Relaxed structures from a DFT study of C at the Σ9 (221)[1-10] symmetric tilt grain boundary in fcc Ir

They can include metastable forms and reference structures, such as a clean host or a free molecule. Learned potentials proposed many of the starting structures, and made any amorphous part.

A slab (CIr152), relaxed in r2SCAN with the first 24 atoms held:
153
Lattice="5.4376 8.1564 0 -5.4376 8.1564 0 0 0 36.75" pbc="T T F"
Ir -2.041 6.624 16.655
Ir 0.678 6.623 16.655
Ir 3.397 6.624 16.655
Ir 0.678 14.78 16.655
Ir -0.682 4.281 17.218
Ir 2.037 4.28 17.218
Ir -0.681 12.437 17.218
Ir 2.037 12.437 17.218
Ir 0.678 2.099 17.826
Ir -2.041 10.255 17.826
Ir 0.678 10.255 17.826
Ir 3.397 10.255 17.826
Ir -3.401 6.177 18.92
Ir -0.682 6.177 18.92
Ir 2.037 6.177 18.92
Ir -0.681 14.333 18.92
Ir -4.76 8.358 19.527
Ir -2.041 8.359 19.527
Ir 0.678 8.359 19.527
Ir 3.397 8.359 19.527
Ir -0.682 2.546 20.09
Ir -3.401 10.701 20.09
Ir -0.681 10.702 20.09
Ir 2.037 10.702 20.09
C 2.037 6.145 6.419
Ir 0.69 1.962 6.505
Ir -2.049 10.12 6.506
Ir 0.666 10.125 6.49
Ir 3.413 10.126 6.49
Ir 2.038 7.987 6.981
Ir -3.4 7.931 7.083
Ir -0.728 7.961 7.08
Ir 4.805 7.96 7.082
Ir 0.61 5.657 7.634
Ir 3.465 5.655 7.632
Ir -2.05 5.708 7.695
Ir 0.688 13.863 7.696
Ir -0.687 3.434 8.212
Ir -0.674 11.59 8.213
Ir 2.038 11.587 8.214
Ir 2.038 3.392 8.257
Ir 0.674 1.14 8.977
Ir -2.033 9.295 8.977
Ir 0.687 9.286 8.96
Ir 3.392 9.286 8.96
Ir -3.399 7.005 9.6
Ir -0.664 7.01 9.594
Ir 2.039 7.017 9.628
Ir -0.695 15.166 9.595
Ir -2.035 4.746 10.2
Ir 0.69 4.75 10.187
Ir -2.05 12.907 10.185
Ir 0.677 12.903 10.202
Ir -0.682 2.495 10.862
Ir -3.399 10.638 10.864
Ir 2.038 10.65 10.859
Ir -0.68 10.651 10.863
Ir -4.757 8.373 11.481
Ir -2.045 8.373 11.482
Ir 0.674 8.38 11.475
Ir 3.4 8.38 11.475
Ir -3.399 6.124 12.145
Ir -0.681 6.125 12.144
Ir 2.039 6.119 12.148
Ir -0.68 14.281 12.145
Ir -2.039 3.884 12.763
Ir 0.676 3.88 12.761
Ir -2.037 12.036 12.762
Ir 0.679 12.041 12.763
Ir -0.684 1.595 13.401
Ir -3.4 9.747 13.399
Ir -0.677 9.75 13.4
Ir 2.038 9.753 13.401
Ir -4.761 7.479 14.071
Ir -2.04 7.48 14.071
Ir 0.678 7.479 14.069
Ir 3.396 7.479 14.07
Ir -3.401 5.227 14.697
Ir -0.682 5.227 14.696
Ir 2.037 5.224 14.689
Ir -0.683 13.383 14.696
Ir 0.681 2.956 15.317
Ir -2.042 11.114 15.316
Ir 0.678 11.113 15.317
Ir 3.397 11.113 15.317
Ir -3.401 8.844 15.961
Ir -0.681 8.847 15.96
Ir 2.037 8.847 15.961
Ir 4.756 8.847 15.959
Ir -2.041 4.768 20.785
Ir 0.678 4.768 20.786
Ir -2.041 12.925 20.786
Ir 0.678 12.925 20.786
Ir -3.4 7.034 21.428
Ir -0.681 7.034 21.428
Ir 2.038 7.034 21.428
Ir -0.681 15.19 21.428
Ir -2.042 9.303 22.05
Ir 0.677 1.147 22.05
Ir 0.677 9.303 22.05
Ir 3.396 9.303 22.05
Ir -0.682 3.399 22.676
Ir 2.037 3.4 22.676
Ir -0.682 11.556 22.676
Ir 2.037 11.556 22.676
Ir -2.04 5.675 23.345
Ir 0.679 5.675 23.346
Ir 3.397 5.675 23.345
Ir 0.678 13.831 23.345
Ir -3.399 7.961 23.983
Ir -0.68 7.962 23.983
Ir 2.039 7.962 23.983
Ir 4.758 7.962 23.983
Ir 0.678 2.046 24.601
Ir -2.041 10.202 24.601
Ir 0.678 10.203 24.601
Ir 3.397 10.202 24.601
Ir -0.682 4.299 25.27
Ir 2.036 4.299 25.27
Ir -0.682 12.455 25.27
Ir 2.036 12.455 25.27
Ir -2.04 6.569 25.886
Ir 0.679 6.569 25.886
Ir 3.398 6.569 25.886
Ir 0.679 14.725 25.886
Ir -3.397 8.821 26.549
Ir -0.678 8.82 26.549
Ir 2.041 8.82 26.549
Ir 4.759 8.82 26.549
Ir 0.68 2.929 27.143
Ir -2.039 11.085 27.143
Ir 0.68 11.085 27.143
Ir 3.398 11.085 27.143
Ir -3.398 5.223 27.784
Ir -0.679 5.223 27.784
Ir 2.04 5.223 27.784
Ir -0.679 13.38 27.784
Ir -4.759 7.516 28.538
Ir -2.041 7.516 28.538
Ir 0.678 7.516 28.538
Ir 3.397 7.516 28.538
Ir -0.683 1.63 29.047
Ir -3.402 9.787 29.047
Ir -0.683 9.787 29.047
Ir 2.036 9.787 29.047
Ir -2.041 3.847 29.662
Ir 0.678 3.847 29.662
Ir -2.041 12.004 29.662
Ir 0.678 12.004 29.662
Ir -3.399 6.022 30.244
Ir -0.68 6.022 30.244
Ir 2.039 6.022 30.244
Ir -0.68 14.179 30.244

A slab (Ir152), relaxed in r2SCAN with the first 24 atoms held:
152
Lattice="5.4376 8.1564 0 -5.4376 8.1564 0 0 0 36.75" pbc="T T F"
Ir -2.041 6.624 16.655
Ir 0.678 6.623 16.655
Ir 3.397 6.624 16.655
Ir 0.678 14.78 16.655
Ir -0.682 4.281 17.218
Ir 2.037 4.28 17.218
Ir -0.681 12.437 17.218
Ir 2.037 12.437 17.218
Ir 0.678 2.099 17.826
Ir -2.041 10.255 17.826
Ir 0.678 10.255 17.826
Ir 3.397 10.255 17.826
Ir -3.401 6.177 18.92
Ir -0.682 6.177 18.92
Ir 2.037 6.177 18.92
Ir -0.681 14.333 18.92
Ir -4.76 8.358 19.527
Ir -2.041 8.359 19.527
Ir 0.678 8.359 19.527
Ir 3.397 8.359 19.527
Ir -0.682 2.546 20.09
Ir -3.401 10.701 20.09
Ir -0.681 10.702 20.09
Ir 2.037 10.702 20.09
Ir 0.688 1.943 6.498
Ir -2.031 10.099 6.498
Ir 0.688 10.099 6.498
Ir 3.406 10.099 6.498
Ir -3.392 7.924 7.081
Ir -0.673 7.924 7.081
Ir 2.046 7.924 7.081
Ir 4.764 7.924 7.081
Ir -2.034 5.707 7.696
Ir 0.685 5.707 7.696
Ir 3.403 5.707 7.696
Ir 0.685 13.864 7.696
Ir -0.673 3.437 8.205
Ir 2.046 3.437 8.205
Ir -0.673 11.594 8.205
Ir 2.046 11.594 8.205
Ir 0.688 1.144 8.959
Ir -2.031 9.301 8.959
Ir 0.688 9.301 8.959
Ir 3.407 9.301 8.959
Ir -3.391 7.006 9.6
Ir -0.673 7.006 9.6
Ir 2.046 7.006 9.6
Ir -0.673 15.163 9.6
Ir -2.031 4.741 10.194
Ir 0.688 4.741 10.194
Ir -2.031 12.898 10.194
Ir 0.688 12.898 10.194
Ir -0.674 2.49 10.858
Ir -3.393 10.646 10.858
Ir -0.674 10.646 10.858
Ir 2.045 10.646 10.858
Ir -4.755 8.376 11.473
Ir -2.036 8.376 11.473
Ir 0.683 8.376 11.473
Ir 3.402 8.376 11.473
Ir -3.395 6.123 12.142
Ir -0.676 6.123 12.142
Ir 2.043 6.123 12.142
Ir -0.676 14.28 12.142
Ir -2.034 3.883 12.761
Ir 0.684 3.883 12.761
Ir -2.034 12.039 12.761
Ir 0.684 12.039 12.761
Ir -0.677 1.596 13.399
Ir -3.396 9.752 13.399
Ir -0.677 9.752 13.399
Ir 2.042 9.752 13.399
Ir -4.756 7.477 14.068
Ir -2.038 7.477 14.068
Ir 0.681 7.477 14.068
Ir 3.4 7.477 14.068
Ir -3.398 5.224 14.694
Ir -0.679 5.224 14.694
Ir 2.04 5.224 14.694
Ir -0.679 13.381 14.694
Ir 0.681 2.955 15.317
Ir -2.038 11.112 15.317
Ir 0.681 11.112 15.317
Ir 3.399 11.112 15.317
Ir -3.399 8.847 15.959
Ir -0.68 8.847 15.959
Ir 2.039 8.847 15.959
Ir 4.758 8.847 15.959
Ir -2.042 4.768 20.784
Ir 0.677 4.768 20.785
Ir -2.042 12.925 20.785
Ir 0.677 12.925 20.785
Ir -3.401 7.033 21.427
Ir -0.682 7.034 21.427
Ir 2.037 7.034 21.427
Ir -0.682 15.19 21.427
Ir 0.676 1.146 22.05
Ir -2.042 9.302 22.049
Ir 0.676 9.302 22.05
Ir 3.395 9.302 22.05
Ir -0.683 3.399 22.675
Ir 2.036 3.399 22.675
Ir -0.683 11.555 22.675
Ir 2.036 11.555 22.675
Ir -2.042 5.674 23.344
Ir 0.677 5.674 23.344
Ir 3.396 5.674 23.345
Ir 0.677 13.83 23.344
Ir -3.4 7.96 23.982
Ir -0.682 7.96 23.982
Ir 2.037 7.96 23.982
Ir 4.756 7.96 23.982
Ir 0.676 2.045 24.6
Ir -2.042 10.201 24.6
Ir 0.676 10.201 24.6
Ir 3.395 10.201 24.6
Ir -0.685 4.297 25.269
Ir 2.034 4.297 25.269
Ir -0.685 12.454 25.269
Ir 2.034 12.453 25.268
Ir -2.042 6.567 25.884
Ir 0.677 6.567 25.885
Ir 3.395 6.567 25.885
Ir 0.677 14.723 25.884
Ir -3.4 8.819 26.546
Ir -0.681 8.819 26.547
Ir 2.038 8.819 26.548
Ir 4.757 8.819 26.548
Ir 0.677 2.927 27.142
Ir -2.042 11.083 27.142
Ir 0.677 11.083 27.142
Ir 3.396 11.083 27.142
Ir -3.401 5.22 27.782
Ir -0.682 5.221 27.782
Ir 2.037 5.222 27.783
Ir -0.682 13.378 27.782
Ir -4.763 7.515 28.535
Ir -2.043 7.515 28.535
Ir 0.675 7.514 28.537
Ir 3.394 7.514 28.537
Ir -0.686 1.628 29.046
Ir -3.405 9.784 29.045
Ir -0.685 9.785 29.046
Ir 2.033 9.785 29.046
Ir -2.044 3.845 29.661
Ir 0.675 3.846 29.661
Ir -2.044 12.002 29.661
Ir 0.675 12.002 29.661
Ir -3.402 6.021 30.242
Ir -0.684 6.02 30.243
Ir 2.035 6.021 30.244
Ir -0.682 14.177 30.243
